Relaxed structures from a DFT study of these cases:
- MoCl5 adsorbed on a full inhibitor layer of octylphosphonic acid (bound by OctPO3H2 + NH2* → PC8H18O3* + NH3; 4.3 per nm²) on amorphous Si3N4 with 4.3 NH2 and 4.3 NH per nm²
- the reaction [C8H17O3P]H* + MoCl5 → [C8H17O3P]MoCl4* + HCl at a full inhibitor layer of octylphosphonic acid (bound by OctPO3H2 + NH2* → PC8H18O3* + NH3; 4.3 per nm²) on amorphous Si3N4 with 4.3 NH2 and 4.3 NH per nm²
- the reaction N-H* + MoCl5 → N-MoCl4* + HCl at a full inhibitor layer of octylphosphonic acid (bound by OctPO3H2 + NH2* → PC8H18O3* + NH3; 4.3 per nm²) on amorphous Si3N4 with 4.3 NH2 and 4.3 NH per nm²
- MoCl5 adsorbed on a full inhibitor layer of octylphosphonic acid (bound by OctPO3H2 + NH2* → PC8H18O3* + NH3; 4.3 per nm²), less one molecule per cell, on amorphous Si3N4 with 4.3 NH2 and 4.3 NH per nm²
- the reaction [C8H17O3P]H* + MoCl5 → [C8H17O3P]MoCl4* + HCl at a full inhibitor layer of octylphosphonic acid (bound by OctPO3H2 + NH2* → PC8H18O3* + NH3; 4.3 per nm²), less one molecule per cell, on amorphous Si3N4 with 4.3 NH2 and 4.3 NH per nm²
- the reaction N-H* + MoCl5 → N-MoCl4* + HCl at a full inhibitor layer of octylphosphonic acid (bound by OctPO3H2 + NH2* → PC8H18O3* + NH3; 4.3 per nm²), less one molecule per cell, on amorphous Si3N4 with 4.3 NH2 and 4.3 NH per nm²

They can include metastable forms and reference structures, such as a clean host or a free molecule. Learned potentials proposed many of the starting structures, and made any amorphous part.

A slab (C32Cl4H91MoN42O12P4Si31, net moment 1 μB), relaxed in r2SCAN+rVV10 with the first 39 atoms held:
217
Lattice="10.7284 0 0 0.5929 10.8538 0 0 0 35" pbc="T T F"
H 2.188 4.547 6
H 5.754 2.33 6.18
H 10.494 4.261 6.169
H 3.997 7.335 6.398
H 6.981 8.052 6.418
H 3.483 2.948 6.589
H 6.258 10.457 6.727
H 5.228 4.859 6.786
Si 1.007 4.577 6.898
H 1.956 8.568 7.009
H 10.335 1.802 7.178
N 3.734 6.919 7.282
Si 5.192 1.868 7.478
N 3.711 2.662 7.536
N 8.811 6.255 7.483
H 2.967 10.382 7.474
N 5.474 0.144 7.553
H 8.732 0.884 7.606
H 11.187 8.916 7.608
N 0.959 6.191 7.706
Si 7.428 7.49 7.714
N 8.138 0.096 7.828
Si 4.791 5.75 7.882
Si 2.231 7.385 7.867
N 10.335 8.554 8.019
N 1.193 3.546 8.275
Si 10.277 6.88 8.401
N 3.258 10.443 8.433
Si 10.619 2.415 8.501
N 6.178 6.616 8.522
Si 6.697 0.455 8.707
N 6.376 2.136 8.839
Si 2.889 3.427 8.774
Si 9.291 9.658 8.783
Si 8.696 4.95 8.914
N 7.897 8.588 8.904
N 9.094 3.269 8.985
N 3.942 4.813 9.137
N 2.371 7.853 9.543
Si 2.251 0.796 9.624
N 0.529 1.167 9.606
Si 3.481 9.256 9.62
N 9.819 5.94 9.785
Si 7.49 3.041 9.872
N 7.268 4.744 9.872
N 3.07 2.267 10.01
N 4.973 8.639 9.991
Si 6.624 8.919 10.02
Si 6.416 6.199 10.21
N 7.094 10.528 10.328
N 9.632 10.561 10.324
Si 3.936 5.071 10.825
N 3.394 10.542 10.799
Si 10.486 0.34 10.949
Si 1.969 7.03 11.073
N 7.007 7.603 11.08
N 2.285 5.311 11.218
N 4.995 6.289 11.19
Si 10.014 5.759 11.456
Si 8.402 10.323 11.498
Si 3.661 2.453 11.638
N 7.762 2.551 11.56
Si 4.713 7.931 11.61
N 4.649 3.796 11.674
N 11.11 7.062 11.731
N 0.909 9.732 11.651
N 10.53 4.162 11.96
N 3.019 7.965 12.106
N 4.759 1.247 12.155
Si 4.399 10.689 12.22
N 8.936 8.837 12.334
N 10.467 1.41 12.382
Si 9.425 2.831 12.41
Si 1.489 4.27 12.381
N 8.624 5.992 12.411
Si 10.596 8.563 12.352
Si 7.871 7.498 12.525
Si 6.435 1.719 12.576
N 2.213 2.7 12.612
H 4.801 4.184 12.619
N 5.249 9.26 12.586
Si 2.186 9.353 12.73
N 7.394 0.36 12.873
N 2.928 10.806 13.249
Si 1.317 1.377 13.296
H 8.654 5.464 13.274
H 5.198 9.103 13.625
H 7.955 10.654 13.721
O 1.676 5.064 13.828
O 4.24 5.385 13.914
O 7.043 7.442 13.938
N 0.909 8.638 13.853
O 6.245 2.511 14.042
N 8.959 3.308 14.087
H 7.96 3.049 14.241
H 1.105 7.73 14.267
P 3.01 5.188 14.719
H 0.677 9.302 14.666
O 1 1.529 14.93
O 4.011 1.711 14.975
H 3.363 3.013 15.217
Cl 9.85 6.15 15.215
P 6.685 8.325 15.218
O 5.276 8.794 15.18
O 7.78 9.433 15.199
P 5.468 1.886 15.356
H 3.063 7.443 15.433
H 7.366 10.353 15.518
H 3.238 0.336 15.586
O 3.017 3.906 15.591
O 6.159 0.654 15.823
Mo 9.454 3.885 15.851
C 2.665 6.52 15.869
O 0.653 10.211 15.912
H 1.58 6.609 15.978
O 3.142 10.597 15.988
P 1.124 0.379 16.078
H 5.413 4.104 16.286
H 6.372 6.402 16.47
C 5.632 3.098 16.649
H 8.01 7.024 16.631
C 6.96 7.308 16.634
Cl 8.878 1.802 16.699
H 6.674 3.049 16.946
Cl 0.644 4.033 16.933
C 3.284 6.298 17.249
H 4.375 6.306 17.171
H 3.714 2.866 17.592
Cl 8.234 4.736 17.552
H 3.007 5.306 17.616
C 1.138 1.125 17.702
H 2.002 1.79 17.739
H 7.887 9.721 17.807
H 0.24 1.711 17.872
C 4.763 2.75 17.867
H 5.662 8.542 17.863
C 6.6 7.984 17.962
H 3.254 8.321 17.979
H 4.914 1.7 18.144
H 1.742 7.459 18.191
C 2.833 7.347 18.254
H 8.641 8.317 18.536
C 7.705 8.89 18.497
H 1.057 10.148 18.626
H 5.21 4.682 18.68
H 6.413 7.194 18.699
H 2.796 10.394 18.715
C 1.239 0.05 18.789
C 5.083 3.66 19.055
H 7.107 2.909 19.166
H 4.224 3.697 19.73
C 3.211 6.972 19.681
H 8.19 0.228 19.833
C 6.329 3.27 19.847
H 4.298 6.845 19.76
H 6.498 10.069 19.839
H 2.138 2.52 19.887
H 2.777 5.99 19.913
C 7.395 9.436 19.884
H 6.935 5.317 19.982
C 1.075 0.661 20.178
H 0.098 1.155 20.237
H 3.152 1.185 20.407
H 6.098 2.428 20.512
H 8.921 3.816 20.481
H 9.449 9.599 20.493
C 8.549 10.229 20.484
C 2.168 1.652 20.558
C 6.875 4.447 20.649
H 1.668 8.166 20.582
H 7.145 8.601 20.555
H 3.242 8.94 20.551
C 2.742 7.979 20.72
H 1.646 10.708 20.919
H 8.888 6.259 21.035
C 8.254 4.22 21.255
H 6.161 4.727 21.435
H 10.953 4.952 21.583
H 3.158 3.97 21.728
C 8.866 5.496 21.823
H 6.812 0.543 21.885
H 9.171 1.414 21.87
C 8.273 10.725 21.898
C 2.055 2.137 21.999
H 8.199 3.458 22.041
H 1.081 2.619 22.145
C 2.992 7.523 22.149
H 4.139 2.609 22.237
H 2.527 6.54 22.301
H 4.069 7.376 22.302
C 3.168 3.098 22.396
C 10.272 5.289 22.37
C 8.866 0.593 22.525
H 7.988 9.876 22.532
H 8.215 5.89 22.611
H 10.315 10.764 22.568
H 2.068 1.271 22.673
H 10.683 6.21 22.792
H 1.389 8.655 23.021
H 2.94 9.469 23.062
H 10.279 4.53 23.158
C 2.46 8.492 23.196
H 4.383 5.297 23.593
C 3.081 3.581 23.838
C 8.568 1.133 23.917
H 7.73 1.834 23.893
H 2.158 4.158 23.969
H 5.206 3.847 24.166
C 4.282 4.425 24.243
H 9.429 1.657 24.337
H 2.997 2.715 24.504
H 8.3 0.326 24.603
C 2.678 7.999 24.62
H 2.187 7.035 24.776
H 3.742 7.861 24.827
H 4.197 4.786 25.27
H 2.281 8.7 25.357

A slab (C32H92N42O12P4Si31), relaxed in r2SCAN+rVV10 with the first 39 atoms held:
213
Lattice="10.7284 0 0 0.5929 10.8538 0 0 0 32.5" pbc="T T F"
H 2.188 4.547 6
H 5.754 2.33 6.18
H 10.494 4.261 6.169
H 3.997 7.335 6.398
H 6.981 8.052 6.418
H 3.483 2.948 6.589
H 6.258 10.457 6.727
H 5.228 4.859 6.786
Si 1.007 4.577 6.898
H 1.956 8.568 7.009
H 10.335 1.802 7.179
N 3.734 6.919 7.282
Si 5.192 1.868 7.478
N 3.711 2.662 7.536
N 8.811 6.255 7.483
H 2.967 10.382 7.474
N 5.474 0.144 7.553
H 8.732 0.884 7.606
H 11.187 8.916 7.608
N 0.959 6.191 7.706
Si 7.428 7.49 7.714
N 8.138 0.096 7.828
Si 4.791 5.75 7.882
Si 2.231 7.385 7.867
N 10.335 8.554 8.019
N 1.193 3.546 8.275
Si 10.277 6.88 8.401
N 3.258 10.443 8.433
Si 10.619 2.415 8.501
N 6.178 6.616 8.522
Si 6.697 0.455 8.707
N 6.376 2.136 8.839
Si 2.889 3.427 8.774
Si 9.291 9.658 8.783
Si 8.696 4.95 8.914
N 7.897 8.588 8.904
N 9.094 3.269 8.985
N 3.942 4.813 9.137
N 2.371 7.853 9.543
Si 2.256 0.791 9.617
N 0.538 1.146 9.559
Si 3.486 9.254 9.626
Si 7.484 3.038 9.849
N 9.799 5.963 9.795
N 7.275 4.748 9.889
N 3.083 2.253 9.989
N 4.981 8.649 10.028
Si 6.639 8.917 10.039
Si 6.421 6.203 10.218
N 7.1 10.531 10.334
N 9.634 10.541 10.308
Si 3.943 5.07 10.833
N 3.377 10.535 10.82
Si 10.495 0.318 10.891
Si 1.982 7.034 11.079
N 7.021 7.598 11.115
N 5.001 6.29 11.21
N 2.302 5.323 11.25
N 7.744 2.493 11.486
Si 10.024 5.756 11.466
Si 8.411 10.339 11.502
Si 3.665 2.455 11.611
Si 4.719 7.931 11.638
N 0.929 9.719 11.603
N 4.671 3.785 11.651
N 0.397 7.064 11.729
N 10.526 4.135 11.864
N 4.738 1.24 12.147
N 3.023 7.975 12.121
N 10.465 1.389 12.272
Si 9.394 2.803 12.332
Si 10.612 8.572 12.319
N 8.961 8.862 12.335
Si 4.377 10.702 12.254
Si 1.456 4.261 12.361
Si 6.423 1.732 12.523
N 2.215 2.709 12.547
N 8.736 6.056 12.546
H 4.801 4.135 12.613
Si 7.913 7.521 12.557
N 5.235 9.268 12.631
Si 2.187 9.383 12.71
N 7.363 0.364 12.868
Si 1.277 1.417 13.194
H 8.565 5.328 13.241
N 2.904 10.833 13.302
H 5.383 9.14 13.634
N 0.886 8.699 13.843
H 7.916 10.775 13.776
O 6.186 2.557 13.932
N 8.945 3.308 13.898
O 1.493 4.988 13.866
O 4.046 5.204 13.978
O 7.095 7.626 13.957
H 1.089 7.818 14.306
H 8.142 2.911 14.362
H 9.703 3.478 14.545
H 0.68 9.421 14.596
O 0.849 1.823 14.729
P 2.809 5.137 14.79
H 2.81 7.448 15.144
O 4.061 1.905 15.222
P 5.578 1.951 15.315
H 3.303 3.148 15.537
P 6.896 7.941 15.509
O 5.807 9.092 15.477
O 6.22 0.615 15.583
H 8.592 9.649 15.624
H 6.165 10.046 15.56
O 2.754 3.969 15.816
C 2.513 6.603 15.774
O 0.685 10.48 15.793
H 1.447 6.694 16.019
P 0.733 0.943 16.051
H 2.94 1.156 16.091
H 5.504 4.139 16.138
H 9.221 8.062 16.084
H 7.118 3.511 16.233
O 6.496 6.737 16.244
C 8.362 8.733 16.176
H 10.862 3.854 16.266
C 6.074 3.252 16.438
H 9.63 5.759 16.603
O 2.166 0.861 16.661
H 9.428 1.785 16.76
H 4.398 6.378 16.787
C 3.366 6.635 17.041
H 3.715 8.754 16.988
C 10.447 1.928 17.139
C 10.748 3.419 17.264
H 8.306 0.166 17.646
H 8.665 3.694 17.697
C 9.553 5.639 17.693
H 3.006 5.87 17.737
C 3.356 8.005 17.703
C 8.07 9.062 17.653
H 7.045 9.439 17.747
H 0.983 3.572 17.754
C 5.893 2.959 17.928
H 10.653 7.477 17.907
C 9.617 4.145 17.998
H 8.562 6.021 17.954
H 2.33 8.295 17.966
H 10.476 1.433 18.113
H 4.933 2.465 18.114
H 10.05 9.79 18.127
H 6.682 4.938 18.215
H 0.88 6.05 18.242
H 8.105 8.139 18.238
C 9.006 10.106 18.238
H 6.669 2.254 18.253
C 10.614 6.49 18.385
C 5.987 4.262 18.725
H 5.019 4.775 18.684
H 5.249 7.709 18.664
C 4.237 8.03 18.942
H 4.741 10.124 18.944
H 9.694 3.972 19.078
C 4.3 9.387 19.629
H 8.871 1.559 19.671
H 3.872 7.282 19.66
C 8.692 10.41 19.698
H 3.281 9.741 19.834
H 7.639 10.708 19.782
C 10.367 6.698 19.876
H 9.343 7.069 20.022
H 0.564 8.632 19.959
H 10.032 0.357 20.215
H 7.414 3.619 20.194
C 6.432 4.11 20.172
H 7.075 6.155 20.214
C 8.976 0.655 20.284
H 8.798 9.497 20.298
H 10.42 5.741 20.41
H 1.643 7.313 20.358
C 0.62 7.681 20.502
H 5.749 3.45 20.722
H 6.099 8.946 20.723
C 6.527 5.463 20.868
C 5.094 9.34 20.926
H 5.127 0.543 20.979
H 5.523 5.892 20.975
H 9.464 2.987 21.648
H 4.624 8.615 21.605
C 5.214 10.68 21.638
C 8.644 1.005 21.727
H 3.619 0.235 21.812
H 7.596 1.321 21.788
C 11.09 7.92 21.983
H 8.224 5.011 22.108
H 10.083 8.313 22.148
C 7.214 5.424 22.225
H 7.808 7.485 22.19
H 10.579 1.779 22.255
C 9.533 2.103 22.295
H 8.729 0.108 22.353
H 1.071 8.635 22.404
H 0.447 6.99 22.551
H 6.963 10.154 22.804
H 6.68 4.736 22.892
C 7.31 6.795 22.882
H 6.302 7.199 23.029
C 5.964 10.571 22.958
H 5.489 0.688 23.445
C 9.161 2.483 23.721
H 5.439 9.91 23.652
H 8.127 2.832 23.772
H 9.797 3.28 24.109
H 9.074 6.396 24.074
C 8.056 6.77 24.207
H 9.252 1.624 24.391
H 8.122 7.764 24.653
H 7.557 6.114 24.925

A slab (C32Cl4H91MoN42O12P4Si31, net moment 1 μB), relaxed in r2SCAN+rVV10 with the first 39 atoms held:
217
Lattice="10.7284 0 0 0.5929 10.8538 0 0 0 35" pbc="T T F"
H 2.188 4.547 6
H 5.754 2.33 6.18
H 10.494 4.261 6.169
H 3.997 7.335 6.398
H 6.981 8.052 6.418
H 3.483 2.948 6.589
H 6.258 10.457 6.727
H 5.228 4.859 6.786
Si 1.007 4.577 6.898
H 1.956 8.568 7.009
H 10.335 1.802 7.178
N 3.734 6.919 7.282
Si 5.192 1.868 7.478
N 3.711 2.662 7.536
N 8.811 6.255 7.483
H 2.967 10.382 7.474
N 5.474 0.144 7.553
H 8.732 0.884 7.606
H 11.187 8.916 7.608
N 0.959 6.191 7.706
Si 7.428 7.49 7.714
N 8.138 0.096 7.828
Si 4.791 5.75 7.882
Si 2.231 7.385 7.867
N 10.335 8.554 8.019
N 1.193 3.546 8.275
Si 10.277 6.88 8.401
N 3.258 10.443 8.433
Si 10.619 2.415 8.501
N 6.178 6.616 8.522
Si 6.697 0.455 8.707
N 6.376 2.136 8.839
Si 2.889 3.427 8.774
Si 9.291 9.658 8.783
Si 8.696 4.95 8.914
N 7.897 8.588 8.904
N 9.094 3.269 8.985
N 3.942 4.813 9.137
N 2.371 7.853 9.543
Si 2.255 0.792 9.619
N 0.537 1.142 9.559
Si 3.483 9.257 9.629
N 9.801 5.963 9.792
Si 7.481 3.038 9.85
N 7.276 4.75 9.891
N 3.081 2.254 9.991
N 4.979 8.655 10.03
Si 6.637 8.92 10.036
Si 6.42 6.205 10.218
N 7.104 10.53 10.333
N 9.639 10.527 10.306
Si 3.948 5.068 10.835
N 3.371 10.537 10.827
Si 10.494 0.313 10.892
Si 1.988 7.032 11.079
N 7.018 7.602 11.111
N 5 6.294 11.21
N 2.308 5.323 11.251
N 7.743 2.489 11.482
Si 10.028 5.755 11.461
Si 8.417 10.328 11.5
Si 3.671 2.457 11.612
Si 4.719 7.936 11.64
N 0.922 9.721 11.632
N 4.678 3.786 11.652
N 0.403 7.058 11.726
N 10.534 4.137 11.855
N 4.742 1.242 12.149
N 3.023 7.977 12.123
N 10.459 1.395 12.262
Si 9.391 2.813 12.313
Si 10.616 8.556 12.325
N 8.969 8.85 12.336
Si 4.374 10.711 12.265
Si 1.459 4.271 12.368
Si 6.433 1.719 12.537
N 8.742 6.058 12.541
Si 7.912 7.518 12.549
N 2.217 2.713 12.552
H 4.784 4.136 12.622
N 5.225 9.273 12.639
Si 2.191 9.384 12.721
N 7.379 0.351 12.862
Si 1.271 1.423 13.174
H 8.53 5.306 13.197
N 2.889 10.844 13.31
H 5.358 9.131 13.642
H 7.928 10.772 13.778
N 8.916 3.345 13.856
O 1.489 5.004 13.87
O 7.078 7.631 13.933
N 0.907 8.668 13.866
O 6.227 2.503 13.974
O 4.044 5.107 13.979
H 8.059 3.053 14.301
H 1.129 7.786 14.324
H 9.622 3.679 14.494
H 0.616 9.368 14.584
O 0.772 1.869 14.694
P 2.82 4.983 14.806
O 4.099 1.778 15.214
P 5.601 1.809 15.327
H 3.33 2.873 15.438
O 6.234 0.448 15.494
H 3.028 7.245 15.51
P 6.784 7.807 15.489
O 5.698 8.963 15.497
H 6.088 9.908 15.543
O 2.689 3.707 15.662
O 10.985 10.641 15.682
H 8.525 9.454 15.837
P 0.225 1.126 15.943
C 2.65 6.333 15.986
H 10.828 4.105 16.14
O 6.353 6.542 16.089
H 6.983 3.565 16.205
H 8.964 2.313 16.287
H 1.606 6.487 16.28
H 9.033 7.808 16.278
C 8.204 8.523 16.313
C 6.129 2.993 16.578
H 5.318 3.726 16.644
C 9.911 2.26 16.831
H 4.502 5.658 16.826
O 1.537 1.057 16.891
C 10.522 3.643 17.084
H 8.685 4.75 17.167
C 3.522 5.966 17.196
H 10.508 6.429 17.505
H 0.718 3.533 17.658
H 3.068 5.101 17.684
H 9.684 1.759 17.781
C 9.534 4.532 17.825
H 4.237 7.916 17.761
C 7.76 8.775 17.763
H 6.901 9.452 17.754
H 7.373 1.867 17.948
C 6.428 2.421 17.967
C 3.743 7.056 18.228
H 7.404 7.83 18.19
H 5.664 1.694 18.25
C 10.103 5.849 18.344
H 9.115 10.359 18.282
Mo 2.081 0.757 18.608
H 7.102 4.358 18.592
H 2.786 7.405 18.619
H 9.742 8.756 18.59
Cl 1.528 9.613 18.635
H 9.125 3.967 18.668
H 9.27 6.44 18.743
C 8.836 9.364 18.652
Cl 3.158 2.782 18.773
C 6.479 3.553 18.987
H 1.31 5.166 19.04
H 5.553 6.184 18.959
Cl 4.606 10.552 18.955
H 5.479 3.982 19.062
C 0.444 5.715 19.427
C 4.593 6.515 19.37
H 0.814 6.716 19.677
H 4.103 5.616 19.772
C 8.385 9.45 20.104
H 5.407 8.344 20.153
H 7.417 9.967 20.158
H 7.895 2.621 20.346
Cl 0.919 1.354 20.447
C 6.944 3.171 20.389
H 10.298 4.04 20.483
C 4.853 7.473 20.519
H 8.207 8.434 20.483
H 8.886 0.351 20.662
C 10.685 5.041 20.704
H 5.838 1.346 20.769
H 7.154 4.092 20.946
H 3.902 7.857 20.913
H 10.379 9.719 20.863
H 4.928 2.824 21.004
C 9.386 10.164 20.998
H 9.837 5.608 21.114
C 5.909 2.365 21.169
H 6.606 6.458 21.226
H 1.879 4.335 21.345
C 5.656 6.825 21.639
C 1.047 4.915 21.761
H 1.45 5.91 21.985
H 5.126 5.936 22.005
H 3.35 2.005 22.355
H 6.446 8.661 22.416
C 9.021 10.146 22.473
H 8.003 10.534 22.605
C 6.189 2.308 22.664
H 7.194 1.905 22.832
H 0.18 3.245 22.838
C 5.949 7.764 22.801
H 8.997 9.109 22.833
H 9.426 1.131 22.952
C 0.547 4.256 23.039
H 5.171 0.451 23.072
H 6.203 3.331 23.061
H 5.004 8.105 23.239
H 10.995 10.556 23.219
C 9.388 0.103 23.333
C 5.167 1.483 23.445
C 3.751 2.046 23.37
H 10.45 4.824 23.477
H 7.769 6.786 23.454
H 3.734 3.092 23.688
H 1.335 4.177 23.789
C 6.816 7.12 23.874
H 3.067 1.491 24.014
H 6.324 6.244 24.303
H 5.478 1.429 24.493
H 7.036 7.814 24.688
C 8.995 0.117 24.803
H 8.001 0.551 24.935
H 9.561 9.957 25.21
H 9.696 0.699 25.404
